Relaxed structures: F-43m ZnSe(110) on I41/a SrMoO4(001)

4 cells of ZnSe(110) on 3 of SrMoO4(001), with [1-10] along [110]; the film is strained by +1.3% and −4.5% in the plane and +0.6% along its normal. The learned potential PET-MAD placed the film on the substrate, for up to three pairs of terminations. DFT then relaxed up to 6 Å on each side of the interface, with the rest of the substrate held and the rest of the film rigid, and the same atoms of each slab alone.

The interface (21 Mo, 84 O, 40 Se, 21 Sr and 40 Zn atoms), relaxed in r2SCAN+rVV10:
206
Lattice="5.3917 5.3917 0 -10.7834 5.3917 0 0 0 53.76" pbc="T T F"
O -0.838 1.185 6.995
O -4.559 4.214 6.993
O 0.833 4.214 6.993
O -6.23 6.576 6.995
O -0.838 6.576 6.995
O -4.559 9.606 6.993
Mo -0.003 0.002 7.982
Sr -2.7 2.696 7.963
Sr 2.691 2.696 7.963
Mo -5.395 5.394 7.982
Mo -0.003 5.394 7.982
Sr -2.7 8.088 7.963
O -6.684 4.542 8.902
O -1.292 4.542 8.902
O 4.1 4.542 8.902
O -9.496 6.241 8.903
O -4.104 6.241 8.903
O 1.288 6.241 8.903
O -1.272 1.903 9.921
O -4.122 3.488 9.922
O 1.27 3.488 9.922
O -6.663 7.295 9.921
O -1.272 7.295 9.921
O -4.122 8.88 9.922
Mo -0.001 2.695 10.88
Sr -8.09 5.392 10.888
Sr -2.698 5.392 10.888
Sr 2.694 5.392 10.888
Mo -5.393 8.087 10.88
Mo -0.001 8.087 10.88
O 0.76 1.437 11.868
O -6.153 3.954 11.867
O -0.762 3.954 11.867
O -4.631 6.829 11.868
O 0.76 6.829 11.868
O -6.153 9.346 11.867
O -1.934 1.424 12.889
O -3.457 3.968 12.889
O 1.934 3.968 12.889
O -7.326 6.816 12.889
O -1.934 6.816 12.889
O -3.457 9.359 12.889
Sr 0 0 13.869
Mo -2.696 2.696 13.869
Mo 2.696 2.696 13.869
Sr -5.392 5.392 13.869
Sr 0 5.392 13.869
Mo -2.696 8.088 13.869
O 1.424 1.935 14.849
O -6.816 3.457 14.849
O -1.424 3.457 14.849
O -3.968 7.326 14.849
O 1.424 7.326 14.849
O -6.816 8.849 14.849
O -1.424 0.761 15.863
O -3.968 4.63 15.863
O 1.424 4.63 15.863
O -6.816 6.153 15.863
O -1.424 6.153 15.863
O -3.968 10.022 15.863
Sr -5.392 2.696 16.843
Sr 0 2.696 16.843
Mo -8.087 5.392 16.843
Mo -2.696 5.392 16.843
Mo 2.696 5.392 16.843
Sr -5.392 8.088 16.843
O -7.326 4.12 17.823
O -1.935 4.12 17.823
O 3.457 4.12 17.823
O -8.849 6.663 17.823
O -3.457 6.663 17.823
O 1.934 6.663 17.823
O -0.761 1.272 18.836
O -4.63 4.12 18.836
O 0.761 4.12 18.836
O -6.153 6.663 18.836
O -0.761 6.663 18.836
O -4.63 9.512 18.836
Mo 0 0 19.816
Sr -2.696 2.696 19.816
Sr 2.696 2.696 19.816
Mo -5.392 5.392 19.816
Mo 0 5.392 19.816
Sr -2.696 8.088 19.816
O -6.663 4.63 20.796
O -1.272 4.63 20.796
O 4.12 4.63 20.796
O -9.512 6.153 20.796
O -4.12 6.153 20.796
O 1.272 6.153 20.796
O -4.161 3.448 21.728
O -1.209 7.3 21.685
O -1.262 1.947 21.898
O 1.286 3.444 21.908
O -6.691 7.37 21.874
O -4.127 8.85 21.855
Sr -2.71 5.385 22.69
Mo -0.005 8.066 22.73
Sr -8.105 5.395 22.839
Sr 2.74 5.382 22.846
Mo -5.403 8.111 22.845
Mo 0.012 2.691 22.884
O -6.167 3.995 23.639
O 0.866 6.821 23.682
O -4.647 6.815 23.775
O -6.131 9.399 23.845
O 0.78 1.42 23.863
O -0.746 3.973 23.853
O -1.789 6.891 24.345
O -3.538 3.929 24.529
O -7.239 6.891 24.896
O -3.438 9.354 24.932
O -1.827 1.514 24.959
O 1.907 3.926 25.035
Mo -2.587 7.899 25.606
Mo -2.671 2.913 25.683
Sr -5.411 5.22 25.697
Sr 0.03 5.647 25.671
Sr -10.71 5.39 25.886
Mo -8.006 8.078 25.961
O -3.558 6.698 26.429
O -1.153 8.364 26.499
O -1.707 4.088 26.617
O -3.962 2.277 26.712
O -6.732 8.895 26.909
O -9.046 7.061 27.002
Se -3.513 9.072 28.38
Se 1.006 4.668 28.46
Se -1.518 1.695 28.566
Se -6.047 6.078 28.555
Zn -1.299 4.069 28.709
Zn 1.491 7.003 28.741
Zn -5.762 8.421 28.735
Zn -8.416 5.977 28.767
Zn -2.359 7.91 30.236
Se -2.55 5.44 30.32
Se -5.289 2.719 30.384
Zn -4.956 5.111 30.473
Zn 1.728 3.874 30.636
Se -6.666 9.446 30.703
Zn -0.887 1.021 30.759
Se 1.455 1.488 30.755
Zn -1.677 4.548 32.462
Se -5.885 6.062 32.527
Zn 1.017 7.218 32.491
Se -3.186 8.749 32.453
Se -1.975 2.137 32.587
Se 0.72 4.831 32.591
Zn -8.274 5.752 32.607
Zn -5.58 8.451 32.608
Zn -0.932 1.1 34.549
Se -5.278 2.749 34.548
Zn 1.763 3.796 34.549
Zn -4.976 5.144 34.549
Se -2.582 5.445 34.548
Se -9.322 6.793 34.548
Zn -2.28 7.839 34.549
Se -6.626 9.489 34.548
Se -1.908 2.075 36.556
Zn -1.606 4.47 36.557
Se 0.788 4.771 36.556
Zn -8.346 5.818 36.557
Se -5.952 6.119 36.556
Zn 1.089 7.165 36.557
Zn -5.65 8.513 36.557
Se -3.256 8.815 36.556
Zn -0.932 1.1 38.565
Se -5.278 2.749 38.564
Zn 1.763 3.796 38.565
Zn -4.976 5.144 38.565
Se -2.582 5.445 38.564
Se -9.322 6.793 38.564
Zn -2.28 7.839 38.565
Se -6.626 9.489 38.564
Se -1.908 2.075 40.572
Zn -1.606 4.47 40.572
Se 0.788 4.771 40.572
Zn -8.346 5.818 40.572
Se -5.952 6.119 40.572
Zn 1.089 7.165 40.572
Zn -5.65 8.513 40.572
Se -3.256 8.815 40.572
Zn -0.922 1.091 42.547
Zn 1.774 3.787 42.547
Zn -4.965 5.135 42.547
Zn -2.27 7.831 42.547
Se -5.262 2.734 42.6
Se -2.566 5.43 42.6
Se -9.305 6.778 42.6
Se -6.61 9.474 42.6
Se -1.912 2.079 44.55
Se 0.784 4.775 44.55
Se -5.956 6.123 44.55
Se -3.26 8.819 44.55
Zn -1.62 4.484 44.678
Zn -8.359 5.832 44.678
Zn 1.076 7.18 44.678
Zn -5.663 8.528 44.678
Zn -0.639 0.803 46.092
Zn 2.056 3.499 46.092
Zn -4.683 4.847 46.092
Zn -1.987 7.543 46.092
Se -5.186 2.656 46.765
Se -2.49 5.351 46.765
Se -9.23 6.699 46.765
Se -6.534 9.395 46.765

The strained slab of F-43m ZnSe(110) alone (40 Se and 40 Zn atoms), relaxed in r2SCAN+rVV10:
80
Lattice="5.3917 5.3917 0 -10.7834 5.3917 0 0 0 32" pbc="T T F"
Se -1.813 1.98 6.795
Se 0.883 4.676 6.795
Se -5.856 6.024 6.795
Se -3.16 8.72 6.795
Zn -1.309 4.172 7.468
Zn -8.048 5.518 7.468
Zn 1.386 6.867 7.467
Zn -5.352 8.215 7.468
Zn -0.943 1.113 8.882
Zn 1.754 3.809 8.882
Zn -4.986 5.157 8.882
Zn -2.289 7.853 8.883
Se -5.278 2.752 9.011
Se -2.583 5.448 9.011
Se -9.322 6.796 9.011
Se -6.626 9.492 9.011
Se -1.89 2.059 10.96
Zn -1.593 4.46 11.013
Se 0.807 4.756 10.96
Zn -8.333 5.808 11.013
Se -5.933 6.104 10.96
Zn 1.103 7.157 11.013
Zn -5.636 8.504 11.013
Se -3.237 8.8 10.96
Zn -0.932 1.102 12.989
Se -5.277 2.752 12.989
Zn 1.764 3.798 12.989
Zn -4.976 5.146 12.989
Se -2.582 5.447 12.989
Se -9.321 6.795 12.989
Zn -2.28 7.842 12.989
Se -6.625 9.491 12.989
Se -1.908 2.078 14.997
Zn -1.606 4.472 14.997
Se 0.788 4.774 14.997
Zn -8.346 5.82 14.997
Se -5.952 6.122 14.997
Zn 1.09 7.168 14.997
Zn -5.65 8.516 14.997
Se -3.256 8.817 14.997
Zn -0.932 1.102 17.005
Se -5.277 2.752 17.005
Zn 1.764 3.798 17.005
Zn -4.976 5.146 17.005
Se -2.582 5.447 17.005
Se -9.321 6.795 17.005
Zn -2.28 7.842 17.005
Se -6.625 9.491 17.005
Se -1.908 2.078 19.012
Zn -1.606 4.472 19.013
Se 0.788 4.774 19.012
Zn -8.346 5.82 19.013
Se -5.952 6.122 19.012
Zn 1.09 7.168 19.013
Zn -5.65 8.516 19.013
Se -3.256 8.817 19.012
Zn -0.921 1.093 20.988
Se -5.261 2.737 21.04
Zn 1.774 3.789 20.988
Zn -4.965 5.137 20.988
Se -2.565 5.432 21.04
Se -9.305 6.78 21.04
Zn -2.269 7.833 20.988
Se -6.609 9.476 21.04
Se -1.912 2.082 22.99
Se 0.784 4.777 22.99
Se -5.956 6.125 22.99
Se -3.26 8.821 22.99
Zn -1.619 4.486 23.118
Zn -8.359 5.834 23.118
Zn 1.076 7.182 23.118
Zn -5.663 8.53 23.118
Zn -0.639 0.806 24.533
Zn 2.057 3.502 24.533
Zn -4.683 4.849 24.533
Zn -1.987 7.545 24.533
Se -5.186 2.658 25.206
Se -2.49 5.354 25.206
Se -9.23 6.702 25.206
Se -6.534 9.398 25.206
